Relaxed structures from a DFT study of interstitial H in amorphous In-Ga oxide (In:Ga = 1:1)

They can include metastable forms and reference structures, such as a clean host or a free molecule. Learned potentials proposed many of the starting structures, and made any amorphous part.

A periodic cell (Ga36HIn36O108, charge +1), relaxed in r2SCAN:
181
Lattice="13.1439 0 0 0 13.1439 0 0 0 13.1439" pbc="T T T"
O 3.739 12.742 0.149
In 10.365 7.432 0.183
O 5.657 7.516 0.17
O 12.898 0.946 0.355
O 0.066 4.14 0.375
Ga 12.959 9.587 0.364
In 2.805 10.731 0.422
Ga 5.242 3.475 0.523
O 9.415 5.516 0.579
In 7.371 6.357 0.648
Ga 7.967 0.381 0.698
O 12.098 6.45 0.794
In 8.05 10.139 0.935
Ga 8.164 3.227 1.082
In 11.242 4.203 1.148
O 6.757 4.413 1.06
O 8.65 8.119 1.104
O 0.766 11.148 1.156
O 11.239 11.996 1.225
In 0.926 2.479 1.297
O 3.365 7.592 1.427
Ga 13.031 12.764 1.6
O 7.231 1.747 1.708
In 3.674 0.851 1.792
O 7.824 12.048 1.817
H 10.706 12.753 1.779
O 9.727 3.087 1.948
O 4.605 2.699 2.022
In 5.238 8.5 2.026
O 12.426 8.991 2.015
O 4.134 10.539 2.128
O 1.694 0.653 2.389
O 9.977 0.452 2.628
O 6.666 6.891 2.628
O 12.265 2.651 2.663
O 6.827 9.658 2.729
O 1.849 3.488 2.911
In 12.247 7.131 2.89
O 5.209 0.327 3.091
O 9.538 9.985 3.138
In 6.058 11.62 3.087
O 11.443 5.166 3.233
In 0.149 10.39 3.247
Ga 6.041 2.081 3.319
O 4.149 5.403 3.263
In 2.706 7.038 3.324
In 8.403 8.052 3.338
Ga 10.557 2.05 3.384
O 12.838 12.392 3.42
O 0.825 6.266 3.608
O 1.921 9.235 3.616
O 6.79 3.849 3.695
Ga 6.008 5.496 3.658
In 9.31 11.992 3.653
Ga 3.361 3.85 3.859
In 0.132 4.208 3.861
Ga 3.542 10.205 3.88
O 10.467 7.462 3.966
O 4.363 8.345 4.022
In 1.296 0.188 4.46
Ga 10.105 5.475 4.527
O 8.329 5.969 4.54
O 4.559 2.656 4.582
O 9.642 3.487 4.643
O 2.561 11.649 4.712
O 7.469 11.952 4.825
O 7.271 1.698 4.868
O 12.639 9.363 4.931
O 5.057 10.789 4.894
In 10.521 9.395 4.987
O 10.905 1.286 5.152
Ga 7.857 3.471 5.181
O 10.477 11.504 5.345
O 5.754 6.087 5.398
O 8.325 8.676 5.374
O 2.444 4.366 5.482
O 12.824 3.277 5.608
O 2.721 7.298 5.666
In 1.41 9.091 5.669
Ga 4.608 7.486 5.756
In 6.866 10.113 5.834
Ga 6.983 0.269 5.927
O 2.248 1.421 5.879
Ga 11.427 12.912 6.024
Ga 4.071 1.761 6.071
O 0.147 12.87 6.205
O 5.14 0.281 6.264
O 10.632 5.245 6.287
In 7.547 6.753 6.311
In 10.922 3.018 6.436
In 3.798 11.753 6.509
Ga 2.416 5.783 6.686
O 5.91 8.365 6.713
In 1.296 3.167 6.835
O 7.336 4.254 6.887
O 10.703 8.891 7.038
O 2.665 10.047 7.02
O 0.795 8.235 7.429
O 9.191 2.272 7.495
O 4.047 5.928 7.516
O 7.773 13.049 7.574
O 4.101 2.597 7.731
O 1.062 5.127 7.709
O 10.999 0.032 7.834
Ga 0.987 0.249 7.773
O 7.742 10.057 7.771
O 5.352 11.192 7.821
Ga 12.257 8.547 7.918
In 5.341 4.335 7.981
Ga 9.175 9.002 8.042
O 8.692 7.15 8.054
O 2.85 13.004 8.152
In 10.531 5.587 8.265
O 0.656 1.966 8.384
Ga 2.325 8.845 8.445
Ga 9.331 0.565 8.504
Ga 8.225 3.451 8.503
O 11.556 3.722 8.468
In 5.869 9.361 8.69
Ga 6.449 12.381 8.705
O 4.075 8.385 8.824
O 12.021 6.886 8.866
Ga 3.981 1.177 9.139
O 0.411 12.24 9.065
O 6.006 6.096 9.28
O 12.032 9.687 9.335
O 5.808 0.824 9.351
Ga 0.553 5.867 9.394
Ga 4.063 6.606 9.423
O 2.058 6.985 9.432
In 11.582 11.75 9.389
O 6.649 3.366 9.47
O 9.018 4.843 9.486
Ga 12.688 2.873 9.631
O 9.53 12.062 9.678
O 9.293 9.138 9.903
O 3.897 4.781 10.016
O 1.775 9.702 9.963
In 2.216 11.681 10.005
O 8.959 1.649 10.064
In 7.858 7.026 10.056
O 6.791 11.319 10.198
O 2.98 2.018 10.446
O 0.623 4.242 10.402
O 6.559 8.617 10.514
Ga 8.539 10.759 10.54
In 11.371 8.232 10.646
O 3.935 12.73 10.634
O 11.932 1.533 10.709
In 6.971 1.694 10.975
In 5.758 4.663 11.017
O 13.081 6.91 11.212
O 9.887 6.878 11.272
In 1.913 8.024 11.286
In 2.601 3.898 11.441
O 3.986 7.443 11.405
O 11.863 11.986 11.525
Ga 10.065 1.954 11.626
In 9.31 4.785 11.648
O 1.465 12.837 11.641
Ga 12.922 0.355 11.739
O 7.391 5.781 11.713
Ga 2.965 0.788 11.888
Ga 5.349 8.803 11.935
O 3.982 10.175 11.907
In 5.434 11.81 11.918
O 5.482 2.755 11.987
O 10.899 3.563 12.101
O 8.352 2.897 12.335
O 9.098 10.821 12.344
O 6.819 0.143 12.399
O 2.048 5.914 12.454
O 11.469 9.114 12.553
Ga 0.232 5.773 12.705
Ga 10.454 12.014 12.68
O 9.605 0.531 12.801
O 4.373 4.861 12.804
O 1.473 9.149 12.924
O 2.562 2.281 13.036
O 6.299 10.149 12.973
Ga 3.782 6.558 13.106

A periodic cell (Ga36HIn36O108, charge +1), relaxed in HSE06:
181
Lattice="13.1439 0 0 0 13.1439 0 0 0 13.1439" pbc="T T T"
O 3.697 12.752 0.145
In 10.358 7.428 0.175
O 5.671 7.543 0.176
O 12.931 0.944 0.369
O 0.041 4.153 0.391
Ga 12.979 9.562 0.375
In 2.816 10.72 0.425
Ga 5.26 3.489 0.529
O 9.411 5.528 0.573
Ga 7.938 0.367 0.69
In 7.366 6.358 0.651
O 12.093 6.47 0.798
In 8.027 10.133 0.898
Ga 8.174 3.214 1.077
In 11.227 4.206 1.145
O 6.78 4.412 1.078
O 8.659 8.128 1.104
O 0.784 11.135 1.143
O 11.254 12.015 1.218
In 0.935 2.498 1.297
O 3.377 7.559 1.444
Ga 13.054 12.748 1.591
O 7.247 1.741 1.712
In 3.689 0.824 1.801
O 7.837 12.03 1.805
H 10.728 12.749 1.784
O 9.733 3.084 1.949
O 4.613 2.667 1.993
In 5.234 8.479 2.038
O 12.46 8.986 2.031
O 4.131 10.517 2.125
O 1.721 0.689 2.408
O 6.669 6.891 2.628
O 10.005 0.435 2.662
O 12.266 2.665 2.662
O 6.826 9.652 2.691
O 1.838 3.533 2.901
In 12.231 7.131 2.89
O 5.239 0.298 3.056
In 6.08 11.6 3.09
O 11.423 5.177 3.231
O 9.549 9.98 3.175
Ga 6.033 2.069 3.311
O 4.147 5.398 3.305
In 2.704 7.019 3.326
In 8.419 8.067 3.329
In 0.161 10.379 3.261
Ga 10.569 2.046 3.383
O 12.893 12.373 3.404
O 0.814 6.287 3.61
O 1.928 9.248 3.647
O 6.754 3.842 3.728
Ga 6.015 5.504 3.672
In 9.317 11.979 3.655
In 0.112 4.225 3.833
Ga 3.347 3.842 3.872
Ga 3.548 10.214 3.881
O 10.475 7.473 3.978
O 4.347 8.338 4.014
In 1.32 0.18 4.46
O 4.513 2.595 4.545
Ga 10.088 5.473 4.529
O 8.326 5.997 4.524
O 9.616 3.489 4.647
O 2.614 11.684 4.708
O 7.477 11.945 4.826
O 7.249 1.685 4.868
O 12.646 9.374 4.946
O 5.08 10.769 4.885
In 10.534 9.399 5.004
O 10.931 1.314 5.162
Ga 7.837 3.447 5.191
O 10.495 11.514 5.334
O 5.773 6.115 5.406
O 8.315 8.682 5.361
O 2.462 4.335 5.506
O 12.787 3.371 5.601
O 2.738 7.272 5.682
Ga 4.617 7.506 5.733
In 1.403 9.035 5.673
In 6.879 10.115 5.837
Ga 6.965 0.257 5.923
O 2.223 1.433 5.893
Ga 11.427 12.925 6.026
Ga 4.051 1.751 6.073
O 5.123 0.266 6.249
O 0.146 12.889 6.185
O 10.559 5.248 6.305
In 7.562 6.79 6.288
In 10.898 3.037 6.428
In 3.809 11.733 6.511
Ga 2.455 5.751 6.697
O 5.903 8.384 6.702
In 1.241 3.179 6.814
O 7.316 4.213 6.892
O 2.682 10.016 6.98
O 10.692 8.899 7.055
O 9.207 2.274 7.521
O 4.064 5.88 7.543
O 0.785 8.259 7.452
O 7.76 13.058 7.572
Ga 0.994 0.257 7.749
O 4.152 2.572 7.729
O 1.078 5.13 7.707
O 10.989 0.016 7.832
O 7.732 10.052 7.765
O 5.344 11.191 7.838
Ga 12.245 8.553 7.937
In 5.359 4.31 7.997
O 8.656 7.16 8.056
Ga 9.163 9.002 8.059
O 2.849 13.001 8.143
In 10.544 5.579 8.277
O 0.648 1.969 8.364
O 11.569 3.729 8.447
Ga 2.339 8.852 8.435
Ga 9.329 0.559 8.506
Ga 8.224 3.456 8.502
In 5.858 9.355 8.674
Ga 6.455 12.374 8.709
O 4.078 8.362 8.81
O 12.019 6.883 8.873
O 0.404 12.223 9.014
Ga 3.988 1.169 9.133
O 6 6.071 9.305
O 5.804 0.801 9.379
Ga 0.566 5.866 9.389
Ga 4.063 6.589 9.422
O 2.06 6.988 9.436
O 12.014 9.683 9.358
In 11.585 11.752 9.388
O 6.66 3.363 9.482
O 9.031 4.841 9.484
Ga 12.689 2.876 9.616
O 9.536 12.046 9.661
O 9.275 9.134 9.911
O 1.812 9.718 9.952
In 2.189 11.705 9.988
O 8.946 1.624 10.079
O 3.893 4.784 10.051
In 7.835 7.024 10.051
O 6.803 11.323 10.2
O 3.006 2.019 10.438
O 0.623 4.242 10.385
O 6.53 8.604 10.488
Ga 8.546 10.763 10.543
O 3.91 12.716 10.637
O 11.929 1.569 10.717
In 11.384 8.222 10.662
In 6.963 1.696 10.978
In 5.758 4.665 11.028
O 13.098 6.916 11.221
O 9.897 6.881 11.274
In 1.918 8.039 11.27
In 2.587 3.891 11.429
O 3.971 7.454 11.421
O 11.842 12.03 11.515
Ga 10.039 1.963 11.633
O 1.437 12.879 11.589
Ga 12.905 0.39 11.747
In 9.302 4.798 11.65
O 7.395 5.79 11.714
Ga 2.944 0.797 11.88
Ga 5.35 8.807 11.933
O 3.99 10.176 11.931
In 5.421 11.813 11.889
O 5.505 2.776 11.994
O 10.87 3.569 12.114
O 8.346 2.905 12.333
O 9.114 10.827 12.344
O 6.785 0.15 12.4
O 2.05 5.88 12.465
O 11.489 9.096 12.564
Ga 0.236 5.783 12.721
Ga 10.45 12.033 12.685
O 9.584 0.536 12.809
O 4.413 4.884 12.821
O 1.486 9.136 12.919
O 6.32 10.17 12.913
O 2.519 2.311 12.994
Ga 3.768 6.555 13.101

A periodic cell (Ga36HIn36O108, charge +1), relaxed in r2SCAN:
181
Lattice="13.1439 0 0 0 13.1439 0 0 0 13.1439" pbc="T T T"
O 3.788 12.808 0.147
In 10.332 7.293 0.193
O 5.648 7.548 0.182
O 0.067 4.089 0.351
Ga 12.798 10.072 0.444
In 2.734 10.779 0.436
O 12.721 0.909 0.52
Ga 5.224 3.501 0.538
O 9.346 5.443 0.613
In 7.343 6.376 0.648
Ga 7.967 0.433 0.665
O 12.077 6.414 0.804
In 8.065 10.186 0.866
O 11.439 11.455 0.898
O 6.749 4.429 1.042
O 8.663 8.152 1.042
Ga 8.185 3.28 1.1
In 11.279 4.168 1.178
In 0.925 2.422 1.369
O 3.32 7.683 1.387
O 0.957 11.248 1.364
O 7.289 1.77 1.73
O 7.955 12.097 1.801
In 3.753 0.816 1.854
Ga 12.023 12.987 1.865
O 4.613 2.717 2.038
O 9.751 3.049 1.962
In 5.232 8.564 1.999
O 12.453 9.055 1.971
O 4.205 10.591 2.121
O 10.37 0.421 2.593
O 1.888 0.939 2.609
O 6.873 9.704 2.647
O 12.291 2.688 2.725
O 6.743 6.928 2.664
O 1.836 3.747 2.781
In 12.249 7.225 2.868
O 5.322 0.357 3.115
O 9.594 10.026 3.123
In 6.13 11.645 3.097
O 11.492 5.22 3.237
O 4.145 5.449 3.217
In 0.266 10.475 3.199
In 2.701 7.08 3.293
In 8.415 8.189 3.272
Ga 6.076 2.132 3.351
Ga 10.597 2.127 3.457
O 12.76 12.441 3.477
O 6.777 3.908 3.644
Ga 5.972 5.543 3.64
O 1.99 9.258 3.624
In 9.396 12.041 3.6
O 0.803 6.399 3.692
Ga 3.357 3.857 3.771
In 0.182 4.301 3.909
O 10.392 7.456 3.937
Ga 3.58 10.264 3.861
O 4.408 8.376 3.98
In 1.288 0.223 4.446
O 4.54 2.688 4.573
O 9.728 3.488 4.645
Ga 10.182 5.503 4.559
O 2.603 11.704 4.686
O 8.356 5.709 4.768
O 12.669 9.382 4.848
O 7.545 12.02 4.8
O 7.32 1.821 4.878
O 5.116 10.817 4.874
In 10.568 9.419 4.96
Ga 7.904 3.686 5.126
O 10.859 1.261 5.181
O 8.3 8.679 5.332
O 10.466 11.511 5.348
O 2.411 4.369 5.42
O 5.74 6.129 5.384
O 12.857 3.214 5.58
O 2.765 7.305 5.646
In 1.418 9.069 5.634
Ga 4.629 7.565 5.706
Ga 7.038 0.36 5.897
In 6.907 10.19 5.875
O 2.258 1.403 5.954
Ga 11.456 12.898 6.019
Ga 4.082 1.783 6.069
O 5.186 0.32 6.244
O 0.168 12.87 6.193
O 10.804 5.248 6.283
In 7.517 6.806 6.312
In 10.964 2.996 6.458
In 3.827 11.781 6.486
Ga 2.453 5.774 6.636
O 5.925 8.405 6.706
In 1.31 3.169 6.843
O 7.291 4.246 6.924
O 2.734 10.022 6.945
O 10.738 8.865 7.003
O 0.823 8.25 7.412
O 9.231 2.294 7.545
O 4.029 5.902 7.549
O 7.8 13.079 7.556
Ga 1.054 0.261 7.736
O 4.114 2.604 7.741
O 1.093 5.136 7.681
O 5.437 11.191 7.733
O 11.023 0.04 7.832
O 7.8 10.037 7.79
Ga 12.286 8.537 7.909
In 5.339 4.337 7.995
O 8.704 7.124 8.037
Ga 9.219 8.956 8.021
O 2.901 12.992 8.153
In 10.55 5.543 8.255
O 0.685 1.957 8.401
Ga 2.364 8.873 8.408
Ga 9.357 0.572 8.509
Ga 8.195 3.474 8.472
O 11.596 3.698 8.487
In 5.875 9.374 8.69
Ga 6.468 12.405 8.672
O 12.044 6.859 8.84
O 4.093 8.377 8.814
O 0.45 12.212 8.99
Ga 3.987 1.179 9.141
O 5.983 6.088 9.302
O 12.011 9.648 9.345
In 11.626 11.747 9.345
O 5.813 0.815 9.364
Ga 0.589 5.85 9.366
Ga 4.015 6.608 9.44
O 6.661 3.365 9.509
O 9.017 4.84 9.476
O 2.035 7.018 9.471
O 9.551 12.015 9.643
Ga 12.722 2.846 9.658
O 9.29 9.061 9.89
O 1.814 9.728 9.908
In 7.837 7.007 10.037
In 2.181 11.706 10.05
O 8.992 1.587 10.111
O 3.861 4.799 10.06
O 6.782 11.308 10.157
O 0.633 4.252 10.401
Ga 8.525 10.71 10.437
O 3.015 2.029 10.455
O 6.549 8.615 10.515
In 11.369 8.114 10.59
O 3.919 12.726 10.644
O 11.978 1.551 10.797
In 6.98 1.709 10.974
In 5.726 4.666 11.035
O 13.034 6.906 11.242
O 9.881 6.817 11.287
In 1.823 8.111 11.318
O 3.927 7.5 11.426
O 11.871 12.019 11.445
In 2.569 3.898 11.474
Ga 10.115 1.952 11.629
In 9.264 4.741 11.64
O 7.375 5.782 11.714
O 1.454 12.888 11.683
Ga 12.912 0.359 11.9
Ga 2.972 0.822 11.913
Ga 5.323 8.818 11.929
In 5.407 11.832 11.915
O 5.481 2.759 12.014
O 3.959 10.187 11.979
O 10.886 3.585 12.116
O 9.202 10.706 12.247
O 6.866 0.119 12.367
O 8.36 2.856 12.362
H 10.499 9.703 12.409
O 2.012 5.962 12.471
O 11.296 9.109 12.516
Ga 10.447 12.039 12.585
Ga 0.211 5.738 12.707
O 1.159 9.476 12.681
O 9.664 0.527 12.85
O 4.354 4.893 12.827
O 6.336 10.184 12.907
O 2.484 2.311 13.015
Ga 3.732 6.588 13.101

A periodic cell (Ga36HIn36O108, charge +1), relaxed in HSE06:
181
Lattice="13.1439 0 0 0 13.1439 0 0 0 13.1439" pbc="T T T"
O 3.761 12.825 0.147
In 10.322 7.294 0.182
O 5.673 7.584 0.189
O 0.038 4.109 0.374
In 2.75 10.779 0.442
O 12.738 0.907 0.532
Ga 5.252 3.517 0.543
Ga 12.821 10.06 0.46
O 9.345 5.459 0.602
In 7.337 6.376 0.649
Ga 7.954 0.416 0.661
O 12.065 6.437 0.812
In 8.036 10.181 0.825
O 11.476 11.46 0.883
O 8.669 8.165 1.038
Ga 8.198 3.261 1.09
O 6.782 4.428 1.061
In 11.261 4.177 1.173
In 0.925 2.441 1.37
O 3.332 7.648 1.405
O 0.99 11.211 1.381
O 7.308 1.76 1.73
O 7.969 12.076 1.789
In 3.757 0.811 1.859
Ga 12.042 12.982 1.871
O 4.629 2.697 2.012
O 9.759 3.05 1.961
In 5.23 8.545 2.012
O 12.47 9.05 1.986
O 4.209 10.567 2.122
O 10.397 0.407 2.618
O 1.903 0.97 2.619
O 6.873 9.703 2.611
O 12.292 2.7 2.723
O 6.755 6.927 2.669
O 1.83 3.761 2.789
In 12.231 7.225 2.87
O 5.342 0.334 3.074
In 6.143 11.63 3.098
O 11.475 5.231 3.24
O 9.611 10.023 3.157
In 0.275 10.46 3.209
Ga 6.07 2.121 3.345
O 4.142 5.445 3.258
In 2.698 7.066 3.296
In 8.427 8.215 3.252
Ga 10.608 2.129 3.458
O 12.804 12.427 3.463
In 9.403 12.03 3.595
O 6.743 3.9 3.672
Ga 5.977 5.548 3.655
O 0.796 6.41 3.678
O 1.996 9.264 3.656
Ga 3.346 3.852 3.788
In 0.163 4.312 3.88
O 10.385 7.46 3.945
Ga 3.583 10.27 3.863
O 4.394 8.369 3.973
In 1.312 0.215 4.441
O 4.505 2.636 4.544
O 9.714 3.481 4.644
Ga 10.167 5.5 4.566
O 2.647 11.731 4.684
O 8.345 5.691 4.786
O 7.551 12.012 4.795
O 7.305 1.808 4.873
O 12.673 9.381 4.858
O 5.135 10.8 4.866
In 10.579 9.423 4.975
Ga 7.89 3.674 5.132
O 10.889 1.282 5.186
O 8.283 8.679 5.308
O 10.486 11.521 5.332
O 2.43 4.342 5.439
O 5.754 6.153 5.392
O 12.828 3.291 5.573
In 1.41 9.024 5.639
O 2.778 7.285 5.663
Ga 4.635 7.581 5.688
Ga 7.022 0.351 5.89
In 6.915 10.187 5.868
O 2.24 1.413 5.963
Ga 11.461 12.907 6.018
Ga 4.067 1.774 6.071
O 5.172 0.305 6.227
O 0.171 12.886 6.176
O 10.751 5.25 6.301
In 7.528 6.841 6.288
In 10.946 3.011 6.449
In 3.834 11.767 6.489
Ga 2.487 5.743 6.64
O 5.916 8.422 6.695
In 1.267 3.174 6.821
O 7.278 4.194 6.929
O 2.738 10.004 6.914
O 10.722 8.869 7.018
O 0.808 8.276 7.431
O 9.253 2.292 7.569
O 4.041 5.847 7.572
O 7.785 13.09 7.553
Ga 1.058 0.267 7.718
O 4.159 2.579 7.74
O 1.108 5.136 7.672
O 11.015 0.019 7.827
O 7.785 10.034 7.773
O 5.42 11.193 7.754
Ga 12.269 8.536 7.926
In 5.364 4.31 8.004
O 8.661 7.136 8.039
Ga 9.201 8.958 8.039
O 2.899 12.992 8.146
In 10.566 5.53 8.271
O 0.681 1.961 8.383
Ga 2.373 8.883 8.396
Ga 9.356 0.563 8.508
Ga 8.201 3.468 8.475
O 11.608 3.699 8.467
In 5.859 9.37 8.672
Ga 6.472 12.401 8.675
O 4.09 8.351 8.794
O 12.047 6.853 8.855
O 0.441 12.209 8.961
Ga 3.992 1.174 9.141
O 5.973 6.062 9.32
In 11.626 11.747 9.343
O 5.808 0.795 9.392
Ga 0.608 5.842 9.35
Ga 4.01 6.588 9.427
O 11.989 9.641 9.361
O 6.674 3.362 9.519
O 9.031 4.837 9.471
O 2.033 7.021 9.475
Ga 12.722 2.847 9.643
O 9.555 11.998 9.619
O 9.262 9.06 9.898
O 1.849 9.75 9.894
In 7.808 7.01 10.031
In 2.157 11.732 10.037
O 8.983 1.563 10.121
O 3.852 4.808 10.102
O 6.793 11.314 10.156
O 0.63 4.253 10.38
Ga 8.53 10.719 10.442
O 3.034 2.03 10.456
O 6.504 8.599 10.487
In 11.388 8.107 10.611
O 3.895 12.718 10.647
O 11.977 1.585 10.806
In 6.976 1.712 10.978
In 5.726 4.67 11.042
O 9.899 6.82 11.284
O 13.058 6.931 11.271
In 1.825 8.14 11.296
O 11.852 12.062 11.428
In 2.548 3.894 11.464
O 3.896 7.523 11.455
Ga 10.097 1.957 11.632
In 9.258 4.754 11.638
O 7.382 5.793 11.71
O 1.431 12.917 11.651
Ga 12.899 0.387 11.902
Ga 2.952 0.83 11.91
Ga 5.315 8.828 11.93
In 5.396 11.846 11.89
O 5.506 2.782 12.02
O 3.965 10.201 12.002
O 10.859 3.59 12.125
O 9.216 10.716 12.248
O 6.841 0.13 12.371
O 8.361 2.861 12.355
H 10.512 9.705 12.418
O 2.019 5.893 12.49
O 11.297 9.107 12.525
Ga 10.455 12.044 12.594
Ga 0.216 5.757 12.734
O 1.167 9.482 12.671
O 4.417 4.927 12.846
O 6.351 10.21 12.844
O 9.655 0.524 12.854
O 2.441 2.332 12.987
Ga 3.71 6.58 13.098

A periodic cell (Ga36HIn36O108, charge -1), relaxed in r2SCAN:
181
Lattice="13.1439 0 0 0 13.1439 0 0 0 13.1439" pbc="T T T"
In 10.348 7.417 0.154
O 5.665 7.588 0.203
O 0.013 4.099 0.362
Ga 5.21 3.471 0.516
Ga 12.66 9.892 0.45
Ga 8.018 0.387 0.59
O 12.732 0.894 0.571
O 9.38 5.518 0.582
In 7.353 6.368 0.645
In 2.623 10.576 0.603
O 12.053 6.414 0.806
In 7.976 10.175 0.76
O 6.754 4.409 1.013
O 8.633 8.175 1.034
O 11.267 11.421 0.995
Ga 8.167 3.231 1.082
In 11.237 4.208 1.179
O 0.695 11.14 1.297
In 0.921 2.463 1.37
O 3.325 7.625 1.45
H 2.873 12.22 1.401
O 7.277 1.71 1.66
In 3.737 0.684 1.778
O 7.957 12.068 1.765
Ga 11.99 12.93 1.853
O 4.58 2.68 2.01
O 9.729 3.069 1.968
In 5.26 8.459 2.091
O 12.31 9.007 2.073
O 4.272 10.401 2.154
O 10.369 0.441 2.632
O 6.907 9.683 2.621
O 1.944 1.138 2.692
O 12.294 2.72 2.742
O 1.837 3.892 2.713
O 6.773 6.887 2.688
In 12.209 7.16 2.877
O 5.316 0.318 3.096
In 6.138 11.611 3.071
O 4.174 5.429 3.231
O 9.621 10.012 3.204
In 0.195 10.452 3.204
Ga 6.06 2.096 3.3
O 11.467 5.199 3.265
In 2.687 7.024 3.349
In 8.441 8.211 3.257
Ga 10.62 2.137 3.472
O 12.781 12.456 3.48
O 6.809 3.87 3.602
O 1.964 9.241 3.614
In 9.398 12.029 3.579
Ga 3.367 3.807 3.698
Ga 5.994 5.5 3.668
O 0.767 6.413 3.762
In 0.197 4.3 3.923
Ga 3.589 10.201 3.875
O 10.375 7.435 3.998
O 4.401 8.313 4.064
In 1.309 0.22 4.427
O 4.592 2.716 4.55
Ga 10.168 5.495 4.593
O 9.743 3.468 4.66
O 2.597 11.659 4.676
O 7.35 1.783 4.821
O 8.34 5.66 4.795
O 7.546 11.984 4.779
O 12.676 9.487 4.948
O 5.111 10.802 4.862
In 10.579 9.435 4.989
Ga 7.91 3.643 5.111
O 10.941 1.281 5.205
O 8.243 8.645 5.324
O 2.419 4.378 5.394
O 5.753 6.081 5.415
O 10.472 11.545 5.361
O 12.873 3.268 5.617
O 2.722 7.311 5.675
In 1.434 9.12 5.654
O 2.289 1.481 5.815
Ga 4.605 7.478 5.803
Ga 7.056 0.338 5.857
In 6.868 10.16 5.875
Ga 4.103 1.79 6.027
Ga 11.505 12.9 6.026
O 5.213 0.329 6.211
O 0.221 12.847 6.231
O 10.776 5.245 6.322
In 7.524 6.807 6.319
In 10.989 3.005 6.484
In 3.817 11.796 6.464
Ga 2.412 5.763 6.631
In 1.359 3.133 6.833
O 5.899 8.373 6.763
O 7.29 4.185 6.912
O 10.702 8.824 6.994
O 2.71 10.05 7.009
O 0.803 8.265 7.417
O 9.245 2.277 7.524
O 4.032 5.954 7.504
O 7.82 13.079 7.525
O 4.112 2.642 7.685
O 1.094 5.106 7.7
O 5.454 11.196 7.662
Ga 1.068 0.205 7.81
O 7.793 10.037 7.765
O 11.079 0.053 7.851
Ga 12.261 8.541 7.898
In 5.351 4.352 7.959
Ga 9.202 8.958 8.032
O 2.93 13.093 7.971
O 8.691 7.123 8.058
In 10.539 5.555 8.296
O 0.673 1.933 8.384
Ga 9.38 0.567 8.497
Ga 8.208 3.445 8.469
O 11.59 3.698 8.517
Ga 2.31 8.883 8.455
Ga 6.456 12.428 8.617
In 5.867 9.42 8.719
O 12.03 6.886 8.838
O 4.059 8.441 8.879
Ga 3.978 1.14 9.081
O 0.536 12.202 9.128
O 5.822 0.838 9.323
O 5.985 6.125 9.278
O 11.943 9.688 9.291
Ga 0.555 5.856 9.374
Ga 4.024 6.641 9.4
In 11.665 11.79 9.392
O 6.656 3.384 9.485
O 9.013 4.812 9.475
O 2.038 7 9.459
O 9.566 12.034 9.616
Ga 12.73 2.822 9.66
O 9.225 9.09 9.89
O 3.865 4.856 10.042
O 1.66 9.65 9.975
O 9.018 1.616 10.081
In 7.84 7.082 10.075
O 6.73 11.293 10.077
In 2.175 11.565 10.329
O 3.053 2.088 10.364
O 0.63 4.24 10.378
Ga 8.491 10.769 10.419
O 3.883 12.695 10.45
In 11.367 8.212 10.634
O 6.476 8.628 10.553
O 12.021 1.517 10.812
In 6.993 1.733 10.951
In 5.736 4.703 11.013
O 9.871 6.846 11.234
O 13.014 6.832 11.196
In 2.545 3.957 11.425
In 1.78 8.022 11.354
O 3.896 7.556 11.496
O 11.92 11.99 11.499
Ga 10.13 1.934 11.632
In 9.284 4.766 11.635
O 7.383 5.804 11.706
O 1.537 12.935 11.816
Ga 3.027 0.976 11.851
In 5.367 11.962 11.866
Ga 12.948 0.345 11.963
O 5.523 2.823 11.967
Ga 5.234 8.894 11.962
O 3.807 10.337 11.984
O 10.892 3.582 12.09
O 7.059 0.056 12.204
O 9.029 10.816 12.204
O 8.386 2.858 12.348
O 1.996 5.956 12.482
O 11.365 9.083 12.511
Ga 10.438 11.917 12.587
Ga 0.181 5.735 12.718
O 9.749 0.501 12.841
O 4.37 4.909 12.824
O 2.345 2.433 12.903
O 1.18 9.226 12.878
O 6.199 10.271 12.878
O 4.342 0.34 12.971
Ga 3.729 6.583 13.135
